Relaxed surfaces of ZnTi9N18Sc8 (P-31m)

Miller indices refer to the conventional cell with roughly a = 5.3 Å, c = 15.1 Å. A slab's termination, or an adsorbate's site, needn't be the most stable one. Unless it was free, the lattice is the bulk crystal's, which may come from another functional.

A (2-1-14) slab (90 N, 40 Sc, 45 Ti and 5 Zn atoms), relaxed in r2SCAN:
180
Lattice="9.2106 0 0 0 18.4395 0 0 0 23.7013" pbc="T T F"
Sc 4.605 10.759 7.447
N 0 12.393 7.37
N 2.984 15.358 7.447
N 6.226 15.358 7.447
N 0 0.127 7.55
N 3.067 0.108 7.525
N 6.143 0.108 7.525
N 0 3.01 7.547
N 3.109 3.05 7.526
N 6.101 3.05 7.526
Sc 1.555 4.61 7.541
Sc 7.655 4.61 7.541
N 0 6.202 7.543
N 3.115 6.162 7.545
N 6.096 6.162 7.545
N 0 9.109 7.495
N 3.062 9.12 7.474
N 6.148 9.12 7.474
Sc 1.527 10.757 7.506
Sc 7.683 10.757 7.506
Zn 4.605 13.888 7.53
N 0 15.3 7.49
Sc 1.541 16.942 7.508
Sc 4.605 16.934 7.464
Sc 7.67 16.942 7.508
N 2.998 12.322 7.551
N 6.212 12.322 7.551
Ti 1.53 13.833 7.643
Ti 7.681 13.833 7.643
Ti 1.525 1.562 7.698
Ti 4.605 1.587 7.704
Ti 7.686 1.562 7.698
Ti 4.605 4.652 7.721
Ti 4.605 7.621 7.673
Ti 1.547 7.653 7.679
Ti 7.664 7.653 7.679
N 1.509 1.537 9.648
N 7.702 1.537 9.648
N 1.534 7.64 9.641
N 4.605 7.623 9.631
N 7.676 7.64 9.641
N 4.605 10.84 9.566
Zn 0 12.266 9.63
Ti 3.109 12.298 9.649
Ti 6.101 12.298 9.649
N 1.58 13.828 9.571
N 7.631 13.828 9.571
N 4.605 16.989 9.641
Ti 0 0.01 9.73
Ti 3.092 0.005 9.702
Ti 6.119 0.005 9.702
N 4.605 1.517 9.682
Ti 0 3.146 9.737
Sc 3.061 3.096 9.743
Sc 6.15 3.096 9.743
N 1.513 4.641 9.693
N 7.697 4.641 9.693
N 4.605 4.658 9.707
Ti 0 6.103 9.732
Ti 3.043 6.117 9.72
Ti 6.168 6.117 9.72
Sc 0 9.26 9.695
Sc 3.082 9.251 9.705
Sc 6.129 9.251 9.705
N 1.583 10.789 9.677
N 7.628 10.789 9.677
N 4.605 13.765 9.702
Sc 0 15.422 9.688
Sc 3.099 15.402 9.668
Sc 6.111 15.402 9.668
N 1.536 16.987 9.67
N 7.674 16.987 9.67
Ti 4.605 4.632 11.816
N 0 6.094 11.829
N 3.067 6.106 11.844
N 6.143 6.106 11.844
Sc 4.605 7.705 11.845
N 0 12.232 11.847
N 3.021 12.275 11.782
N 6.189 12.275 11.782
Sc 1.526 13.851 11.839
Sc 7.685 13.851 11.839
Ti 1.536 16.938 11.842
Ti 7.675 16.938 11.842
N 0 18.411 11.828
N 3.091 18.431 11.794
N 6.119 18.431 11.794
Sc 1.531 1.552 11.851
Ti 4.605 1.552 11.851
Sc 7.679 1.552 11.851
N 0 3.132 11.873
N 3.091 3.113 11.907
N 6.119 3.113 11.907
Ti 1.536 4.605 11.859
Ti 7.675 4.605 11.859
Sc 1.526 7.692 11.863
Sc 7.685 7.692 11.863
N 0 9.312 11.854
N 3.021 9.269 11.92
N 6.189 9.269 11.92
Ti 1.537 10.772 11.851
Zn 4.605 10.772 11.851
Ti 7.673 10.772 11.851
Sc 4.605 13.839 11.856
N 0 15.45 11.872
N 3.067 15.437 11.857
N 6.143 15.437 11.857
Ti 4.605 16.912 11.886
Sc 3.061 0.008 13.958
Sc 6.15 0.008 13.958
N 4.605 1.587 14.02
Ti 0 3.093 13.971
Ti 3.092 3.099 13.999
Ti 6.119 3.099 13.999
N 1.536 4.557 14.031
N 7.674 4.557 14.031
Sc 0 6.121 14.013
Sc 3.099 6.141 14.033
Sc 6.111 6.141 14.033
N 4.605 7.779 13.999
N 1.583 10.754 14.024
N 7.628 10.754 14.024
Sc 0 12.283 14.006
Sc 3.082 12.293 13.997
Sc 6.129 12.293 13.997
Ti 0 15.44 13.97
Ti 3.043 15.427 13.981
Ti 6.168 15.427 13.981
N 1.513 16.903 14.009
N 4.605 16.886 13.994
N 7.697 16.903 14.009
Ti 0 18.397 13.965
N 1.509 1.567 14.053
N 7.702 1.567 14.053
N 4.605 4.554 14.06
N 1.58 7.715 14.13
N 7.631 7.715 14.13
Ti 3.109 9.246 14.053
Ti 6.101 9.246 14.053
Zn 0 9.277 14.072
N 4.605 10.704 14.136
N 1.534 13.903 14.06
N 4.605 13.92 14.07
N 7.676 13.903 14.06
Ti 1.525 1.542 16.003
Ti 4.605 1.517 15.997
Ti 7.686 1.542 16.003
Ti 1.547 13.89 16.022
Ti 4.605 13.923 16.028
Ti 7.664 13.89 16.022
Ti 4.605 16.891 15.98
Ti 1.53 7.71 16.059
Ti 7.681 7.71 16.059
N 0 0.094 16.154
N 3.109 0.054 16.175
N 6.101 0.054 16.175
N 0 2.976 16.152
N 3.067 2.996 16.176
N 6.143 2.996 16.176
Sc 1.541 4.601 16.193
Sc 4.605 4.609 16.237
Sc 7.67 4.601 16.193
N 0 6.243 16.211
Zn 4.605 7.655 16.172
N 2.998 9.222 16.151
N 6.212 9.222 16.151
Sc 1.527 10.787 16.195
Sc 7.683 10.787 16.195
N 0 12.435 16.207
N 3.062 12.423 16.227
N 6.148 12.423 16.227
N 0 15.341 16.159
N 3.115 15.381 16.156
N 6.096 15.381 16.156
Sc 1.555 16.933 16.161
Sc 7.655 16.933 16.161
N 2.984 6.185 16.254
N 6.226 6.185 16.254
N 0 9.15 16.331
Sc 4.605 10.784 16.254

A (2-1-13) slab (90 N, 40 Sc, 45 Ti and 5 Zn atoms), relaxed in r2SCAN with the first 69 atoms held:
180
Lattice="9.2106 0 0 4.6053 17.0449 0 0 0 26.5551" pbc="T T F"
Sc 1.535 5.412 11.129
Ti 4.605 5.412 11.129
Sc 7.675 5.412 11.129
N 9.211 3.848 11.336
N 3.094 3.867 11.299
N 6.116 3.867 11.299
Ti 1.537 2.39 11.534
Ti 4.605 2.389 11.537
Ti 7.674 2.39 11.534
N 3.07 0.913 11.756
N 6.14 0.913 11.756
N 9.211 0.926 11.763
Sc 6.131 16.377 11.916
Sc 9.211 16.37 11.93
Sc 12.29 16.377 11.916
N 4.605 14.763 12.15
N 7.614 14.812 12.056
N 10.807 14.812 12.056
Ti 6.14 13.312 12.304
Zn 9.211 13.312 12.304
Ti 12.281 13.312 12.304
N 4.605 11.862 12.459
N 7.614 11.812 12.553
N 10.807 11.812 12.553
Sc 3.079 10.247 12.693
Sc 6.131 10.247 12.693
Sc 9.211 10.254 12.679
N 4.605 8.653 12.846
N 7.675 8.666 12.853
N 10.746 8.666 12.853
Ti 3.068 7.189 13.075
Ti 6.142 7.189 13.075
Ti 9.211 7.19 13.072
N 4.605 5.731 13.273
N 7.7 5.712 13.31
N 10.722 5.712 13.31
Sc 3.07 4.167 13.479
Sc 6.14 4.167 13.479
Ti 9.211 4.167 13.479
N 1.511 2.623 13.649
N 7.7 2.623 13.649
N 4.605 2.604 13.686
Ti 3.068 1.146 13.884
Ti 6.142 1.146 13.884
Ti 9.211 1.145 13.887
N 6.14 16.713 14.105
N 9.211 16.727 14.113
N 12.281 16.713 14.105
Sc 4.605 15.126 14.28
Sc 7.685 15.133 14.266
Sc 10.737 15.133 14.266
N 6.202 13.568 14.406
N 12.22 13.568 14.406
N 9.211 13.518 14.499
Zn 4.605 12.068 14.654
Ti 7.675 12.068 14.654
Ti 10.746 12.068 14.654
N 9.211 10.617 14.809
N 3.009 10.568 14.903
N 6.202 10.568 14.903
Sc 4.605 9.01 15.029
Sc 7.685 9.002 15.043
Sc 10.737 9.002 15.043
N 3.07 7.422 15.203
N 6.14 7.422 15.203
N 9.211 7.409 15.196
Ti 4.605 5.946 15.422
Ti 7.674 5.945 15.424
Ti 10.747 5.945 15.424
N 4.605 16.805 7.386
Zn 9.211 15.693 7.617
N 4.605 14.182 7.775
N 7.606 14.244 7.83
N 10.815 14.244 7.83
Ti 6 15.572 7.774
Ti 12.421 15.572 7.774
Sc 9.211 12.695 7.941
Sc 6.16 12.619 8.027
Sc 12.261 12.619 8.027
N 4.605 11.067 8.19
N 7.677 11.077 8.171
N 10.744 11.077 8.171
N 4.605 8.203 8.585
N 7.717 8.166 8.595
N 10.704 8.166 8.595
Ti 3.054 9.635 8.552
Ti 6.156 9.635 8.552
Ti 9.211 9.638 8.553
Sc 3.053 6.631 8.783
Sc 6.158 6.631 8.783
Ti 9.211 6.706 8.948
N 1.491 5.098 8.963
N 4.605 5.062 8.994
N 7.72 5.098 8.963
Sc 9.211 0.679 9.335
Ti 3.079 3.651 9.336
Ti 6.131 3.651 9.336
Ti 9.211 3.687 9.339
N 1.554 2.216 9.388
N 4.605 2.225 9.412
N 7.657 2.216 9.388
Sc 3.11 0.673 9.548
Sc 6.101 0.673 9.548
N 6.214 16.066 9.624
N 12.207 16.066 9.624
N 9.211 16.005 9.794
Ti 7.736 14.548 9.941
Ti 10.685 14.548 9.941
N 9.211 13.083 10.033
Zn 4.605 14.473 10.036
N 6.192 13.025 10.161
N 12.229 13.025 10.161
Sc 4.605 11.499 10.356
Sc 7.691 11.505 10.379
Sc 10.73 11.505 10.379
N 3.069 9.895 10.501
N 6.142 9.895 10.501
N 9.211 9.888 10.5
Ti 4.605 8.382 10.763
Ti 7.656 8.405 10.756
Ti 10.765 8.405 10.756
N 3.094 6.934 10.923
N 6.117 6.934 10.923
N 9.211 6.961 10.933
N 9.211 4.476 15.624
N 3.099 4.457 15.656
N 6.112 4.457 15.656
Sc 1.545 2.911 15.787
Ti 4.605 2.886 15.809
Sc 7.666 2.911 15.787
N 3.092 1.394 16.023
N 6.118 1.394 16.023
N 9.211 1.369 16.011
Ti 6.172 16.973 16.192
Ti 9.211 16.993 16.177
Ti 12.249 16.973 16.192
N 4.605 15.469 16.461
N 7.674 15.471 16.456
N 10.747 15.471 16.456
Sc 6.109 13.811 16.577
Sc 9.211 13.836 16.636
Sc 12.312 13.811 16.577
Zn 9.211 10.674 16.939
N 4.605 12.273 16.947
N 7.655 12.331 16.864
N 10.766 12.331 16.864
N 7.632 9.233 17.238
N 10.789 9.233 17.238
N 4.605 9.286 17.249
Ti 3.028 10.747 17.333
Ti 6.182 10.747 17.333
Sc 3.071 7.719 17.386
Sc 6.14 7.719 17.386
Sc 9.211 7.739 17.4
Ti 3.077 4.686 17.609
Ti 6.133 4.686 17.609
Ti 9.211 4.663 17.601
N 4.605 6.118 17.55
N 7.673 6.131 17.565
N 10.748 6.131 17.565
Ti 9.211 1.631 17.991
N 1.491 3.243 17.977
N 7.719 3.243 17.977
N 4.605 3.283 17.954
Sc 3.052 1.709 18.161
Sc 6.159 1.709 18.161
N 1.49 0.18 18.345
N 7.72 0.18 18.345
N 4.605 0.146 18.367
Ti 4.605 15.748 18.392
Ti 7.663 15.771 18.39
Ti 10.758 15.771 18.39
N 9.211 14.315 18.805
N 6.147 14.351 18.776
N 12.274 14.351 18.776
Sc 7.568 12.85 18.977
Sc 10.854 12.85 18.977
N 6.243 11.336 19.085
N 12.178 11.336 19.085
Sc 4.605 12.621 19.05
